Relaxed point defects in CdGaSbTe (R3m)

Each is one defect in a periodic cell, named by the atoms that it adds and removes. Nearby atoms may have rearranged, and its site needn't be the most stable one. Unless it was free, the lattice is the bulk crystal's, which may come from another functional.

One Te vacancy (Cd12Ga12Sb12Te11, charge +2), relaxed in r2SCAN+rVV10:
47
Lattice="-8.8374 2.5511 -7.4103 -2.2094 -8.929 -7.4103 -11.0468 1.2756 7.4103" pbc="T T T"
Sb -11.04 -6.368 -11.875
Ga -11.088 -3.795 -11.175
Te -4.332 -7.608 -8.585
Te -15.522 -3.779 -8.602
Te -8.755 0.054 -8.581
Te -11.063 -3.8 -8.533
Te -6.636 -3.836 -8.545
Cd -13.298 -5.077 -7.457
Cd -8.853 -5.13 -7.449
Cd -4.434 -5.082 -7.351
Cd -6.616 -1.305 -7.357
Cd -15.402 -1.248 -7.365
Cd -10.982 -1.227 -7.431
Cd -17.32 -5.311 -7.2
Cd -9.159 2.367 -7.151
Sb -13.317 -5.081 -4.662
Sb -8.802 -5.084 -4.661
Sb -11.045 -1.242 -4.657
Sb -13.227 2.539 -4.651
Sb -4.443 -5.097 -4.6
Sb -15.457 -1.263 -4.61
Sb -6.641 -1.294 -4.606
Sb -17.695 -5.094 -4.512
Sb -19.891 -1.282 -4.504
Ga -11.056 -6.379 -4.317
Ga -13.225 -2.523 -3.859
Ga -8.875 -2.533 -3.857
Ga -15.433 1.299 -3.861
Ga -15.469 -6.426 -3.823
Ga -6.628 -6.418 -3.847
Ga -4.438 -2.556 -3.789
Ga -17.635 -2.522 -3.773
Ga -6.628 1.231 -3.767
Ga -11.059 1.27 -3.743
Te -8.825 -2.661 -1.204
Te -13.276 -2.607 -1.197
Te -4.387 -2.535 -1.15
Te -15.527 1.291 -1.199
Te -11.075 1.25 -1.109
Te -6.613 1.225 -1.124
Cd -8.837 -0.087 -0.067
Cd -13.318 -0.032 -0.04
Cd -4.335 0.026 -0.013
Cd -11.054 -3.409 0.215
Sb -8.854 -0.055 2.728
Sb -13.303 -0.02 2.743
Ga -11.092 -1.239 3.59

One Sb vacancy (Cd12Ga12Sb11Te12, charge +3), relaxed in r2SCAN+rVV10:
47
Lattice="-8.8374 2.5511 -7.4103 -2.2094 -8.929 -7.4103 -11.0468 1.2756 7.4103" pbc="T T T"
Ga -11.031 -3.192 -11.012
Te -4.541 -7.599 -8.565
Te -8.843 -0.142 -8.572
Te -11.045 -3.869 -8.531
Te -15.499 -3.822 -8.537
Te -6.572 -3.801 -8.525
Cd -17.66 -5.175 -7.406
Cd -13.32 -5.067 -7.378
Cd -8.748 -5.041 -7.387
Cd -15.47 -1.285 -7.38
Cd -11.124 -1.262 -7.395
Sb -19.796 -1.253 -4.655
Sb -13.236 -5.12 -4.617
Sb -8.823 -5.089 -4.634
Sb -4.49 -5.091 -4.636
Sb -17.594 -5.038 -4.65
Sb -11.073 -1.374 -4.635
Sb -15.471 -1.273 -4.628
Sb -6.657 -1.336 -4.639
Sb -13.368 2.586 -4.645
Ga -15.432 -6.378 -3.823
Ga -11.011 -6.356 -3.834
Ga -13.313 -2.594 -3.808
Ga -4.406 -2.539 -3.823
Ga -15.541 1.258 -3.805
Ga -6.664 -6.372 -3.74
Ga -8.852 -2.574 -3.737
Ga -17.625 -2.521 -3.728
Ga -11.614 0.959 -3.627
Ga -6.066 0.981 -3.609
Te -10.939 -6.321 -1.171
Te -4.462 -2.57 -1.182
Te -13.25 -2.505 -1.17
Te -15.414 1.255 -1.169
Te -10.978 1.31 -1.162
Te -8.849 -2.59 -1.124
Te -6.677 1.318 -1.137
Cd -15.386 -3.783 0.016
Cd -11.103 -3.785 0
Cd -8.827 -0.081 0.032
Cd -4.469 -0.059 0.004
Cd -17.587 0.037 0.013
Cd -13.197 0.026 0.035
Sb -13.253 0.001 2.796
Sb -8.853 0.025 2.793
Ga -11.038 -1.259 3.582
Cd -11.046 1.268 6.61

One Sb vacancy (Cd12Ga12Sb11Te12, charge -3), loosely relaxed in r2SCAN+rVV10:
47
Lattice="-8.8374 2.5511 -7.4103 -2.2094 -8.929 -7.4103 -11.0468 1.2756 7.4103" pbc="T T T"
Ga -11.1 -4.431 -11.191
Te -6.652 -3.895 -8.616
Te -15.442 -3.805 -8.611
Te -11.102 -3.698 -8.499
Te -8.79 0.199 -8.483
Te -4.255 -7.749 -8.375
Cd -17.679 -5.035 -7.461
Cd -6.672 -1.333 -7.464
Cd -13.224 -5.118 -7.356
Cd -8.935 -5.123 -7.431
Cd -4.41 -5.109 -7.39
Cd -10.974 -1.152 -7.359
Cd -8.724 2.024 -5.781
Sb -17.498 -5.104 -4.668
Sb -6.582 -1.36 -4.678
Sb -13.396 2.646 -4.742
Sb -13.261 -5.16 -4.567
Sb -4.356 -5.181 -4.615
Sb -8.883 -5.062 -4.625
Sb -19.98 -1.347 -4.563
Sb -15.453 -1.263 -4.648
Sb -11.113 -1.228 -4.589
Ga -6.582 1.319 -4.344
Ga -10.958 1.524 -4.263
Ga -6.644 -6.294 -3.892
Ga -17.694 -2.533 -3.889
Ga -8.871 -2.495 -3.865
Ga -15.513 1.319 -3.869
Ga -13.251 -2.579 -3.807
Ga -4.406 -2.639 -3.848
Ga -11.042 -6.369 -3.667
Ga -15.408 -6.428 -3.63
Te -6.753 1.377 -1.52
Te -11.015 1.396 -1.408
Te -8.843 -2.528 -1.174
Te -4.398 -2.438 -1.173
Te -15.461 1.272 -1.187
Te -13.227 -2.512 -1.129
Te -11.25 -6.502 -0.999
Cd -8.84 0.119 -0.086
Cd -4.556 0.249 -0.144
Cd -6.571 -3.789 -0.032
Cd -13.132 0.112 -0.023
Cd -10.998 -3.898 0.06
Sb -8.898 0.042 2.734
Sb -13.245 -0.022 2.792
Ga -11.037 -1.341 3.649

One Sb vacancy (Cd12Ga12Sb11Te12, charge -1, atomic moments summing to 1.1 μB), relaxed in r2SCAN+rVV10:
47
Lattice="-8.8374 2.5511 -7.4103 -2.2094 -8.929 -7.4103 -11.0468 1.2756 7.4103" pbc="T T T"
Cd -11.065 -6.378 -11.801
Ga -11.03 -3.76 -11.341
Te -11.061 -3.788 -8.66
Te -15.482 -3.841 -8.631
Te -6.647 -3.838 -8.634
Te -8.802 0.267 -8.554
Te -4.179 -7.762 -8.528
Cd -8.871 -5.116 -7.457
Cd -17.785 -5.025 -7.523
Cd -10.906 -1.202 -7.518
Cd -13.246 -5.11 -7.448
Sb -17.609 -5.108 -4.723
Sb -13.249 -5.13 -4.664
Sb -8.872 -5.119 -4.663
Sb -4.443 -5.077 -4.74
Sb -15.478 -1.278 -4.69
Sb -11.067 -1.311 -4.725
Sb -6.623 -1.304 -4.746
Sb -19.857 -1.234 -4.73
Sb -13.306 2.559 -4.727
Ga -6.629 -6.37 -3.883
Ga -17.693 -2.565 -3.877
Ga -13.276 -2.573 -3.873
Ga -8.836 -2.547 -3.883
Ga -4.389 -2.53 -3.861
Ga -11.117 1.242 -3.942
Ga -15.5 1.279 -3.872
Ga -6.556 1.263 -3.949
Ga -15.45 -6.371 -3.731
Ga -11.052 -6.378 -3.714
Te -11.058 1.267 -1.258
Te -6.61 1.262 -1.269
Te -8.852 -2.566 -1.222
Te -13.241 -2.545 -1.215
Te -4.402 -2.537 -1.21
Te -15.449 1.283 -1.215
Te -11.332 -6.55 -1.1
Cd -11.032 -3.969 -0.121
Cd -15.468 -3.907 -0.13
Cd -6.609 -3.824 -0.062
Cd -17.747 0.041 -0.134
Cd -4.308 0.088 -0.108
Cd -13.259 -0.004 -0.002
Cd -8.829 0.009 -0.049
Sb -8.858 0.025 2.734
Sb -13.223 0.013 2.772
Ga -11.024 -1.281 3.659

One Ga vacancy (Cd12Ga11Sb12Te12, charge -3), loosely relaxed in r2SCAN+rVV10:
47
Lattice="-8.8374 2.5511 -7.4103 -2.2094 -8.929 -7.4103 -11.0468 1.2756 7.4103" pbc="T T T"
Sb -11.066 -6.388 -12.048
Ga -11.048 -3.841 -11.199
Te -4.403 -7.665 -8.581
Te -15.47 -3.869 -8.588
Te -6.646 -3.84 -8.573
Te -8.842 0.006 -8.579
Te -11.056 -3.868 -8.534
Cd -17.812 -5.014 -7.433
Cd -11.027 -1.285 -7.394
Cd -13.303 -5.066 -7.218
Cd -8.807 -5.09 -7.224
Sb -19.908 -1.305 -4.652
Sb -15.471 -1.273 -4.651
Sb -17.699 -5.117 -4.646
Sb -4.422 -5.112 -4.625
Sb -11.06 -1.295 -4.614
Sb -6.631 -1.272 -4.626
Sb -13.273 2.542 -4.619
Sb -13.086 -5.161 -4.473
Sb -9.046 -5.225 -4.475
Ga -15.401 -6.282 -3.882
Ga -6.705 -6.327 -3.876
Ga -13.299 -2.614 -3.872
Ga -8.822 -2.649 -3.875
Ga -4.381 -2.532 -3.852
Ga -15.546 1.28 -3.873
Ga -17.682 -2.56 -3.844
Ga -11.062 1.261 -3.79
Ga -6.639 1.282 -3.792
Te -11.052 -6.396 -1.412
Te -4.426 -2.556 -1.168
Te -13.228 -2.537 -1.165
Te -8.876 -2.549 -1.175
Te -15.431 1.285 -1.165
Te -10.984 1.303 -1.118
Te -6.665 1.282 -1.128
Cd -13.104 -7.575 -0.014
Cd -11.038 -4.01 -0.028
Cd -6.666 -3.855 -0.027
Cd -15.434 -3.82 -0.001
Cd -17.648 0.021 -0.002
Cd -13.21 0.019 0.024
Cd -4.41 0.022 0.009
Cd -8.82 -0.079 0.189
Sb -13.203 0.027 2.803
Sb -8.817 0.17 2.933
Ga -10.935 -1.285 3.53

One Ga vacancy (Cd12Ga11Sb12Te12, charge -1), relaxed in r2SCAN+rVV10:
47
Lattice="-8.8374 2.5511 -7.4103 -2.2094 -8.929 -7.4103 -11.0468 1.2756 7.4103" pbc="T T T"
Sb -11.027 -6.369 -12.063
Ga -11.031 -3.822 -11.194
Te -4.425 -7.671 -8.565
Te -15.491 -3.868 -8.578
Te -6.646 -3.841 -8.551
Te -8.852 0.004 -8.561
Te -11.032 -3.871 -8.54
Cd -17.862 -4.949 -7.46
Cd -4.408 -5.108 -7.401
Cd -11.05 -1.297 -7.409
Cd -6.622 -1.269 -7.402
Cd -13.274 -5.087 -7.32
Cd -8.802 -5.095 -7.215
Sb -17.709 -5.079 -4.666
Sb -19.881 -1.312 -4.659
Sb -4.413 -5.111 -4.621
Sb -15.463 -1.28 -4.636
Sb -11.012 -1.287 -4.628
Sb -6.631 -1.274 -4.622
Sb -13.236 2.573 -4.625
Sb -9.063 -5.243 -4.477
Sb -13.222 -5.109 -4.548
Ga -6.69 -6.294 -3.859
Ga -8.791 -2.662 -3.857
Ga -15.449 -6.323 -3.827
Ga -17.659 -2.542 -3.788
Ga -13.193 -2.536 -3.766
Ga -4.405 -2.544 -3.829
Ga -15.416 1.316 -3.772
Ga -11.007 1.287 -3.811
Ga -6.616 1.283 -3.787
Te -11.122 -6.42 -1.553
Te -8.884 -2.578 -1.168
Te -4.436 -2.561 -1.159
Te -13.219 -2.554 -1.117
Te -15.451 1.315 -1.121
Te -11.008 1.284 -1.149
Te -6.662 1.294 -1.134
Cd -13.107 -7.567 -0.028
Cd -11.02 -4.074 -0.042
Cd -6.656 -3.852 -0.021
Cd -13.215 0.027 0.036
Cd -4.437 0.006 0.004
Cd -8.825 -0.062 0.092
Sb -13.237 0.01 2.81
Sb -8.82 0.034 2.858
Ga -10.986 -1.285 3.585

One Ga vacancy (Cd12Ga11Sb12Te12, charge -2, atomic moments summing to 0.5 μB), relaxed in r2SCAN+rVV10:
47
Lattice="-8.8374 2.5511 -7.4103 -2.2094 -8.929 -7.4103 -11.0468 1.2756 7.4103" pbc="T T T"
Sb -11.048 -6.38 -12.057
Ga -11.042 -3.834 -11.201
Te -4.414 -7.666 -8.571
Te -15.482 -3.868 -8.576
Te -6.649 -3.845 -8.56
Te -8.844 0.005 -8.569
Te -11.037 -3.867 -8.541
Cd -17.842 -4.984 -7.449
Cd -11.037 -1.289 -7.402
Cd -13.281 -5.076 -7.287
Cd -8.807 -5.096 -7.213
Sb -17.707 -5.098 -4.659
Sb -19.895 -1.312 -4.654
Sb -4.416 -5.111 -4.623
Sb -15.467 -1.282 -4.639
Sb -11.026 -1.288 -4.622
Sb -6.629 -1.272 -4.625
Sb -13.254 2.566 -4.623
Sb -9.047 -5.229 -4.47
Sb -13.182 -5.13 -4.526
Ga -15.442 -6.317 -3.85
Ga -6.694 -6.308 -3.861
Ga -8.802 -2.654 -3.863
Ga -17.675 -2.555 -3.813
Ga -13.233 -2.56 -3.804
Ga -4.395 -2.54 -3.845
Ga -15.469 1.297 -3.813
Ga -11.039 1.276 -3.809
Ga -6.63 1.281 -3.794
Te -11.089 -6.401 -1.481
Te -8.879 -2.564 -1.168
Te -4.43 -2.56 -1.166
Te -13.222 -2.542 -1.133
Te -15.44 1.298 -1.139
Te -10.993 1.294 -1.142
Te -6.659 1.29 -1.134
Cd -13.106 -7.572 -0.022
Cd -11.027 -4.038 -0.031
Cd -6.66 -3.852 -0.023
Cd -15.447 -3.824 0.006
Cd -17.659 0.008 0.003
Cd -13.205 0.029 0.031
Cd -4.422 0.012 0.006
Cd -8.819 -0.064 0.132
Sb -13.22 0.013 2.806
Sb -8.825 0.091 2.888
Ga -10.97 -1.294 3.559

One interstitial Te atom (Cd12Ga12Sb12Te13, charge -2), relaxed in r2SCAN+rVV10:
49
Lattice="-8.8374 2.5511 -7.4103 -2.2094 -8.929 -7.4103 -11.0468 1.2756 7.4103" pbc="T T T"
Sb -11.002 -6.338 -11.988
Ga -11.042 -3.857 -11.083
Te -6.637 -3.843 -8.773
Te -4.361 -7.687 -8.572
Te -8.824 0.048 -8.563
Te -15.53 -3.893 -8.424
Te -10.948 -3.848 -8.435
Cd -17.762 -5.238 -7.384
Cd -13.22 -5.121 -7.436
Cd -11.015 -1.243 -7.417
Cd -4.415 -5.273 -7.266
Cd -22.007 -5.066 -7.342
Cd -8.658 -5.002 -7.259
Cd -6.72 -1.206 -7.3
Sb -13.212 -5.107 -4.69
Sb -19.986 -1.255 -4.653
Sb -15.536 -1.318 -4.676
Sb -11.032 -1.261 -4.667
Sb -13.228 2.523 -4.67
Sb -17.722 -5.189 -4.628
Sb -8.78 -5.087 -4.498
Sb -4.447 -5.281 -4.378
Sb -6.786 -1.181 -4.413
Ga -17.8 -2.612 -3.972
Ga -13.247 -2.549 -4.009
Ga -15.454 1.274 -3.999
Ga -4.448 -2.542 -3.85
Ga -11.008 1.283 -3.927
Ga -11.015 -6.364 -3.849
Ga -15.42 -6.313 -3.833
Ga -6.646 -6.488 -3.654
Ga -8.911 -2.527 -3.682
Ga -6.68 1.315 -3.659
Te -13.278 -2.585 -1.41
Te -15.491 1.31 -1.391
Te -10.996 1.298 -1.272
Te -11.021 -6.346 -1.178
Te -4.425 -2.557 -1.156
Te -8.914 -2.57 -1.043
Te -6.602 1.362 -1.013
Cd -13.173 0.057 -0.069
Cd -11.219 -3.791 -0.003
Cd -6.632 -3.828 -0.006
Cd -8.837 0.031 -0.014
Cd -4.371 0.005 -0.009
Te -15.469 -1.321 0.966
Sb -8.815 0.029 2.73
Sb -13.13 0.083 2.842
Ga -10.977 -1.255 3.586

One interstitial Sb atom (Cd12Ga12Sb13Te12, charge +1), relaxed in r2SCAN+rVV10:
49
Lattice="-8.8374 2.5511 -7.4103 -2.2094 -8.929 -7.4103 -11.0468 1.2756 7.4103" pbc="T T T"
Sb -12.42 -5.83 -12.51
Sb -9.67 -5.795 -12.501
Ga -11.067 -3.557 -11.186
Te -4.475 -7.674 -8.613
Te -11.059 -3.895 -8.573
Te -6.603 -3.867 -8.543
Te -15.468 -3.841 -8.533
Te -8.836 -0.102 -8.522
Cd -13.272 -5.137 -7.39
Cd -8.814 -5.113 -7.403
Cd -4.388 -5.138 -7.366
Cd -15.449 -1.297 -7.358
Cd -11.073 -1.338 -7.366
Cd -17.631 -5.142 -7.335
Cd -6.589 -1.331 -7.344
Sb -17.474 -5.174 -4.561
Sb -13.176 -5.121 -4.628
Sb -8.802 -5.096 -4.634
Sb -4.528 -5.012 -4.591
Sb -11.065 -1.354 -4.597
Sb -15.464 -1.306 -4.594
Sb -6.669 -1.33 -4.584
Sb -19.788 -1.237 -4.598
Sb -13.496 2.484 -4.507
Ga -10.985 -6.388 -3.876
Ga -15.306 -6.45 -3.845
Ga -6.668 -6.419 -3.767
Ga -17.605 -2.617 -3.772
Ga -13.268 -2.593 -3.782
Ga -8.862 -2.587 -3.746
Ga -4.474 -2.499 -3.719
Ga -11.294 1.124 -3.732
Ga -6.421 1.134 -3.735
Ga -15.645 1.212 -3.729
Te -10.947 -6.378 -1.228
Te -13.251 -2.59 -1.131
Te -8.836 -2.601 -1.113
Te -4.418 -2.546 -1.081
Te -15.472 1.238 -1.089
Te -11.034 1.231 -1.127
Te -6.633 1.253 -1.119
Cd -11.05 -3.856 0.037
Cd -8.818 -0.053 0.031
Cd -13.237 -0.043 0.047
Cd -4.447 -0.01 0.128
Sb -13.29 -0.044 2.819
Sb -8.906 -0.011 2.795
Ga -11.082 -1.254 3.642
Cd -11.013 1.245 7.133

One interstitial Sb atom (Cd12Ga12Sb13Te12, charge -1), loosely relaxed in r2SCAN+rVV10:
49
Lattice="-8.8374 2.5511 -7.4103 -2.2094 -8.929 -7.4103 -11.0468 1.2756 7.4103" pbc="T T T"
Sb -12.201 -5.633 -12.253
Ga -11.047 -3.734 -10.979
Te -8.832 -0.228 -8.784
Te -4.254 -7.781 -8.477
Te -6.539 -3.929 -8.537
Te -15.413 -3.842 -8.519
Te -11.036 -3.801 -8.356
Cd -8.769 -5.126 -7.377
Cd -4.359 -5.224 -7.265
Cd -17.592 -5.149 -7.345
Cd -13.247 -5.15 -7.3
Cd -6.648 -1.378 -7.347
Cd -15.435 -1.301 -7.326
Cd -11 -1.185 -7.265
Sb -8.368 1.038 -5.152
Sb -17.461 -5.081 -4.588
Sb -8.854 -5.055 -4.618
Sb -19.9 -1.393 -4.644
Sb -6.523 -1.44 -4.577
Sb -15.487 -1.269 -4.563
Sb -13.225 -5.059 -4.545
Sb -4.459 -5.115 -4.492
Sb -11.015 -1.086 -4.499
Sb -13.617 2.573 -4.495
Ga -11.035 -6.373 -3.878
Ga -6.721 -6.362 -3.764
Ga -17.642 -2.558 -3.769
Ga -13.2 -2.471 -3.759
Ga -8.837 -2.499 -3.768
Ga -6.252 1.165 -3.802
Ga -15.742 1.261 -3.767
Ga -15.34 -6.405 -3.702
Ga -4.407 -2.643 -3.67
Ga -11.388 1.447 -3.592
Te -10.871 -6.352 -1.234
Te -6.539 1.264 -1.168
Te -13.296 -2.571 -1.095
Te -8.829 -2.608 -1.103
Te -15.543 1.242 -1.112
Te -4.408 -2.516 -1.016
Te -11.065 1.217 -0.994
Cd -19.523 3.593 -0.209
Cd -11.082 -3.852 0.015
Cd -8.722 -0.04 -0.019
Cd -13.333 -0.025 0.086
Cd -4.35 0.054 0.172
Sb -9.012 0.001 2.737
Sb -13.342 -0.012 2.842
Ga -11.155 -1.373 3.429

Sb in place of one Cd atom (Cd11Ga12Sb13Te12, charge +3), loosely relaxed in r2SCAN+rVV10:
48
Lattice="-8.8374 2.5511 -7.4103 -2.2094 -8.929 -7.4103 -11.0468 1.2756 7.4103" pbc="T T T"
Sb -11.075 -6.385 -11.898
Ga -11.065 -3.702 -11.232
Te -4.389 -7.682 -8.571
Te -11.029 -3.829 -8.588
Te -8.853 0.005 -8.577
Te -6.654 -3.851 -8.522
Te -15.504 -3.814 -8.549
Sb -22.056 -5.099 -7.419
Cd -13.267 -5.075 -7.435
Cd -15.467 -1.264 -7.382
Cd -11.13 -1.288 -7.368
Cd -17.595 -5.168 -7.305
Cd -8.862 -5.109 -7.338
Sb -13.261 -5.074 -4.664
Sb -8.855 -5.111 -4.562
Sb -4.47 -5.095 -4.607
Sb -15.468 -1.268 -4.617
Sb -11.056 -1.324 -4.622
Sb -6.657 -1.302 -4.612
Sb -13.301 2.567 -4.619
Sb -17.65 -5.093 -4.536
Sb -19.851 -1.262 -4.547
Ga -15.401 -6.428 -3.915
Ga -11.097 -6.396 -3.908
Ga -11.17 1.201 -3.853
Ga -6.65 -6.385 -3.779
Ga -8.852 -2.564 -3.784
Ga -17.631 -2.536 -3.754
Ga -13.278 -2.544 -3.809
Ga -4.435 -2.547 -3.822
Ga -6.552 1.217 -3.796
Ga -15.473 1.265 -3.803
Te -13.258 -2.551 -1.164
Te -4.437 -2.557 -1.181
Te -15.46 1.282 -1.159
Te -10.972 1.311 -1.218
Te -6.617 1.29 -1.153
Te -11.031 -6.375 -1.144
Te -8.863 -2.597 -1.145
Cd -13.196 0.028 -0.058
Cd -4.457 -0.058 0.044
Cd -8.813 -0.038 -0.016
Cd -15.44 -3.755 0.057
Cd -11.081 -3.74 0.097
Cd -17.591 -0.024 0.05
Sb -13.289 -0.025 2.717
Sb -8.817 -0.007 2.753
Ga -11.05 -1.204 3.499

Cd in place of one Sb atom (Cd13Ga12Sb11Te12, charge -3), relaxed in r2SCAN+rVV10:
48
Lattice="-8.8374 2.5511 -7.4103 -2.2094 -8.929 -7.4103 -11.0468 1.2756 7.4103" pbc="T T T"
Cd -11.125 -6.3 -14.621
Cd -11.067 -6.376 -11.974
Ga -11.029 -3.928 -11.335
Te -4.445 -7.619 -8.589
Te -11.032 -3.813 -8.566
Te -6.66 -3.768 -8.601
Te -15.476 -3.834 -8.537
Te -8.855 0.076 -8.537
Cd -17.724 -5.079 -7.371
Cd -13.212 -5.105 -7.389
Cd -8.829 -5.123 -7.422
Cd -4.495 -5.076 -7.352
Cd -15.433 -1.268 -7.358
Cd -10.958 -1.334 -7.289
Cd -6.654 -1.224 -7.347
Sb -13.27 -5.151 -4.613
Sb -17.739 -5.12 -4.605
Sb -8.781 -5.084 -4.642
Sb -4.423 -5.066 -4.579
Sb -15.469 -1.264 -4.585
Sb -19.898 -1.214 -4.62
Sb -6.619 -1.234 -4.571
Sb -11.08 -1.314 -4.524
Sb -13.22 2.5 -4.458
Ga -17.707 -2.545 -3.883
Ga -15.518 -6.35 -3.83
Ga -6.599 -6.388 -3.809
Ga -10.992 -6.323 -3.809
Ga -13.27 -2.611 -3.811
Ga -4.48 -2.558 -3.763
Ga -8.809 -2.547 -3.831
Ga -15.484 1.314 -3.799
Ga -10.89 1.271 -3.754
Ga -6.782 1.348 -3.728
Te -11.102 -6.399 -1.178
Te -13.281 -2.589 -1.13
Te -4.361 -2.577 -1.083
Te -8.814 -2.55 -1.148
Te -15.456 1.266 -1.116
Te -11.078 1.216 -1.036
Te -6.515 1.191 -1.027
Cd -11.016 -3.854 0.024
Cd -13.269 -0.052 0.116
Cd -8.8 0.013 0.073
Cd -4.299 -0.044 0.196
Sb -8.861 0.043 2.842
Sb -13.307 -0.013 2.877
Ga -11.04 -1.253 3.641

Ga in place of one Te atom (Cd12Ga13Sb12Te11, charge +3), relaxed in r2SCAN+rVV10:
48
Lattice="-8.8374 2.5511 -7.4103 -2.2094 -8.929 -7.4103 -11.0468 1.2756 7.4103" pbc="T T T"
Sb -11.037 -6.367 -11.86
Ga -11.08 -3.802 -11.158
Te -4.248 -7.595 -8.616
Te -15.525 -3.789 -8.563
Te -8.74 0.023 -8.591
Te -6.647 -3.853 -8.531
Te -11.021 -3.817 -8.52
Cd -13.27 -5.128 -7.581
Cd -8.845 -5.172 -7.403
Cd -6.6 -1.319 -7.354
Cd -15.375 -1.243 -7.366
Cd -10.96 -1.241 -7.426
Cd -4.453 -5.052 -7.317
Cd -17.385 -5.305 -7.22
Cd -9.06 2.318 -7.135
Sb -13.338 -5.068 -4.735
Sb -11.028 -1.246 -4.662
Sb -8.809 -5.076 -4.62
Sb -4.437 -5.102 -4.57
Sb -6.639 -1.287 -4.605
Sb -15.486 -1.242 -4.611
Sb -13.216 2.557 -4.604
Sb -17.713 -5.093 -4.525
Sb -19.887 -1.304 -4.501
Ga -11.057 -6.373 -4.252
Ga -15.498 -6.439 -3.889
Ga -13.245 -2.484 -3.914
Ga -6.629 -6.398 -3.805
Ga -4.452 -2.557 -3.782
Ga -17.636 -2.538 -3.758
Ga -8.86 -2.526 -3.844
Ga -6.627 1.228 -3.757
Ga -15.436 1.313 -3.844
Ga -11.057 1.256 -3.753
Ga -12.458 -5.512 -1.779
Te -8.799 -2.662 -1.198
Te -13.239 -2.633 -1.215
Te -15.497 1.26 -1.183
Te -4.352 -2.536 -1.146
Te -11.009 1.178 -1.117
Te -6.542 1.207 -1.116
Cd -8.753 -0.107 -0.023
Cd -13.27 0.026 0.006
Cd -4.312 -0.019 0.048
Cd -10.977 -3.522 0.214
Sb -13.296 -0.056 2.766
Sb -8.858 -0.045 2.76
Ga -11.076 -1.265 3.584

Te in place of one Sb atom (Cd23Ga23Sb22Te24, charge +1), relaxed in r2SCAN+rVV10:
92
Lattice="0 2.5511 14.8205 13.2561 -2.5511 7.4103 11.0468 11.4801 0" pbc="T T T"
Sb 4.446 0.025 2.775
Sb 6.641 3.832 2.783
Sb 8.846 7.621 2.773
Te 11.044 11.478 2.807
Ga 8.838 2.547 3.597
Ga 4.434 2.563 3.611
Ga 6.613 6.373 3.603
Ga 11.042 6.351 3.611
Ga 13.362 10.139 3.618
Te 13.259 2.553 6.246
Te 8.851 10.213 6.248
Te 11.034 -1.265 6.266
Te 4.426 2.56 6.264
Te 8.835 2.555 6.253
Te 6.632 6.38 6.258
Te 11.047 6.371 6.261
Te 15.46 6.38 6.253
Te 13.239 10.217 6.253
Te 17.667 10.212 6.254
Cd 2.228 1.289 7.44
Cd 6.633 1.278 7.424
Cd 11.049 1.297 7.409
Cd 15.472 1.3 7.408
Cd 4.421 5.11 7.431
Cd 8.835 5.101 7.422
Cd 13.26 5.099 7.42
Cd 17.671 5.107 7.417
Cd 11.045 8.909 7.436
Cd 15.463 8.927 7.417
Cd 19.867 8.918 7.403
Sb 2.211 1.276 10.216
Sb 6.625 1.281 10.197
Sb 11.018 1.284 10.186
Sb 15.497 1.29 10.185
Sb 4.418 5.107 10.208
Sb 8.835 5.096 10.195
Sb 13.253 5.103 10.193
Sb 17.673 5.099 10.191
Sb 11.048 8.932 10.212
Sb 15.462 8.934 10.193
Sb 19.858 8.95 10.182
Ga 8.816 0.005 11.024
Ga 13.254 0.116 11.025
Ga 2.203 3.825 11.006
Ga 6.62 3.825 11.005
Ga 11.041 3.833 11.011
Ga 15.454 3.839 11.016
Ga 8.833 7.642 11.003
Ga 13.254 7.647 11.005
Ga 17.655 7.642 11.005
Ga 21.984 7.59 11.02
Ga 11.041 11.48 11.014
Ga 15.464 11.476 11.007
Te 8.834 0 13.675
Te 13.258 -0.019 13.661
Te 2.232 3.839 13.678
Te 6.643 3.83 13.664
Te 11.054 3.819 13.667
Te 15.466 3.823 13.67
Te 8.847 7.646 13.661
Te 13.262 7.646 13.663
Te 17.678 7.651 13.659
Te 11.049 11.461 13.682
Te 15.474 11.478 13.664
Cd 4.445 2.542 14.819
Cd 13.26 2.547 14.835
Cd 8.846 2.551 14.837
Cd 6.634 6.38 14.827
Cd 11.054 6.37 14.827
Cd 15.472 6.374 14.831
Cd 19.885 6.379 14.829
Cd 8.821 10.191 14.815
Cd 13.278 10.19 14.82
Cd 17.676 10.195 14.833
Cd 22.08 10.212 14.848
Sb 13.256 2.55 17.615
Sb 8.839 2.553 17.615
Sb 11.05 6.371 17.602
Sb 15.465 6.379 17.606
Sb 19.889 6.374 17.607
Sb 13.248 10.174 17.596
Sb 17.671 10.202 17.604
Sb 22.089 10.199 17.624
Ga 6.635 1.259 18.419
Ga 11.045 1.267 18.415
Ga 13.255 5.098 18.41
Ga 17.669 5.103 18.414
Ga 15.468 8.918 18.42
Ga 19.87 8.918 18.409
Te 17.686 5.11 21.072
Te 19.883 8.925 21.066
Cd 13.261 0.001 22.157
